Relaxed structures from a DFT study of Si on Hf's site in HfO2 (Pca21)

They can include metastable forms, forms that only their symmetry keeps from distorting, and reference structures, such as a clean host or a free molecule. Many lattices were held, and may come from another functional. Learned potentials proposed many of the starting structures, and made any amorphous part.

A supercell with the defect (47 Hf, 96 O and 1 Si atoms, charge -1, net moment 1 μB), relaxed in HSE06:
144
Lattice="-5.2461 -10.0602 5.0588 -5.2461 5.0301 -10.1176 5.2461 -5.0301 -10.1176" pbc="T T T"
Hf -0.177 -1.168 -17.71
O -1.404 -4.881 -16.438
O -1.397 0.185 -16.446
O -0.709 -2.185 -15.905
Hf 0.182 -3.856 -15.175
Hf -2.44 -1.17 -15.169
Hf -2.464 -6.218 -15.146
O -3.838 -5.211 -13.932
O -1.216 -4.82 -13.906
O -3.825 -0.181 -13.912
O -1.2 0.173 -13.917
O -4.531 -7.886 -13.387
O -4.536 -2.859 -13.374
O 0.697 -2.854 -13.366
O -1.919 -2.167 -13.362
O -1.935 -7.161 -13.323
Hf -2.784 -8.917 -12.679
Hf -5.423 -6.21 -12.658
Hf -2.805 -3.85 -12.651
Hf -0.202 -6.159 -12.624
Hf 2.438 -3.838 -12.633
Hf -0.176 -1.166 -12.639
Hf -2.79 1.188 -12.634
O -4.02 -10.252 -11.39
O -1.392 -9.845 -11.37
O -4.034 -5.219 -11.418
O 1.19 -5.197 -11.378
O 3.795 -4.853 -11.386
O -1.417 -4.834 -11.381
O -4.036 -0.186 -11.375
O -1.417 0.177 -11.379
O -5.95 -7.209 -10.868
O -3.326 -7.897 -10.827
O -0.699 -7.191 -10.847
O -3.331 -2.857 -10.849
O 1.907 -2.854 -10.829
O -5.944 -2.155 -10.809
O -0.711 -2.174 -10.827
O -3.338 2.184 -10.841
Hf -2.431 -11.224 -10.123
Hf -5.058 -8.872 -10.101
Hf 0.171 -8.885 -10.111
Hf -2.457 -6.218 -10.125
Hf 2.778 -6.213 -10.121
Hf -5.075 -3.869 -10.13
Hf 0.163 -3.849 -10.096
Hf -2.448 -1.186 -10.099
Hf -5.059 1.185 -10.116
O -3.828 -10.245 -8.853
O -1.206 -9.876 -8.853
O -3.843 -5.193 -8.925
O 1.4 -5.22 -8.854
O -6.458 -4.835 -8.894
O 4.01 -4.841 -8.86
O -6.449 0.186 -8.854
O -1.228 -4.853 -8.849
O -3.841 -0.194 -8.846
O -1.213 0.163 -8.849
O -7.148 -7.238 -8.362
O -1.923 -12.229 -8.31
O -4.537 -7.884 -8.292
O 0.722 -7.883 -8.308
O -1.905 -7.21 -8.322
O 3.329 -7.209 -8.318
O -4.535 -2.866 -8.289
O 0.702 -2.87 -8.296
O -7.152 -2.162 -8.262
O -1.924 -2.188 -8.281
O -4.541 2.16 -8.295
Hf -0.174 -11.232 -7.589
Hf -2.809 -8.873 -7.571
Hf 2.457 -8.893 -7.572
Hf -0.173 -6.202 -7.578
Hf -8.048 -3.885 -7.59
Hf -2.822 -3.931 -7.583
Hf 2.452 -3.861 -7.585
Hf -5.398 -1.169 -7.6
Hf -0.181 -1.184 -7.575
Hf -2.786 1.183 -7.585
Hf -5.421 -6.166 -7.524
O -3.829 -5.416 -6.458
O -6.802 -5.002 -6.453
O -4.037 -10.26 -6.324
O 1.209 -10.246 -6.329
O -1.403 -9.877 -6.335
O -9.356 -5.184 -6.329
O 1.24 -5.231 -6.323
O -1.349 -4.792 -6.312
O -4.013 -0.199 -6.318
O -1.396 0.205 -6.323
O -0.714 -12.235 -5.795
O 1.926 -7.898 -5.771
O -5.939 -7.225 -5.766
O -0.703 -7.195 -5.793
O -8.55 -2.864 -5.77
O 1.909 -2.854 -5.793
O -0.725 -2.16 -5.757
O -3.323 2.166 -5.771
O -3.289 -7.961 -5.714
O -3.389 -2.873 -5.703
O -5.858 -2.132 -5.654
Hf 0.152 -13.917 -5.055
Hf -2.453 -11.222 -5.061
Hf 0.164 -8.879 -5.066
Hf -2.478 -6.178 -5.066
Hf 0.187 -3.861 -5.056
Hf -5.066 -8.886 -5.035
Hf -7.679 -6.165 -5.045
Si -4.87 -3.3 -4.958
Hf -2.412 -1.128 -5.035
O -3.839 -10.268 -3.789
O -1.212 -9.882 -3.812
O -9.143 -5.241 -3.806
O -6.574 -4.854 -3.759
O -1.194 -4.85 -3.792
O -3.837 -0.173 -3.788
O -1.217 0.193 -3.799
O -3.784 -5.256 -3.74
O -4.551 -2.803 -3.369
O -1.917 -12.24 -3.266
O -7.142 -7.237 -3.256
O -1.929 -2.176 -3.254
O -4.543 -7.893 -3.231
O -1.89 -7.22 -3.222
O 0.7 -2.86 -3.238
Hf -5.422 -6.136 -2.592
Hf -2.806 -8.88 -2.534
Hf -0.174 -6.212 -2.519
Hf -2.78 -3.902 -2.538
Hf -0.183 -1.178 -2.523
O -4.035 -10.243 -1.266
O -1.403 -9.872 -1.289
O -4.038 -5.203 -1.254
O -1.416 -4.844 -1.265
O -3.36 -2.838 -0.778
O -3.31 -7.896 -0.7
O -5.946 -7.183 -0.726
O -0.724 -2.178 -0.717
Hf -2.436 -11.232 0.003
Hf -5.065 -8.859 -0.008
Hf -2.446 -6.208 0.019
O -3.843 -10.263 1.26
O -3.825 -5.207 1.266
O -4.548 -7.88 1.796
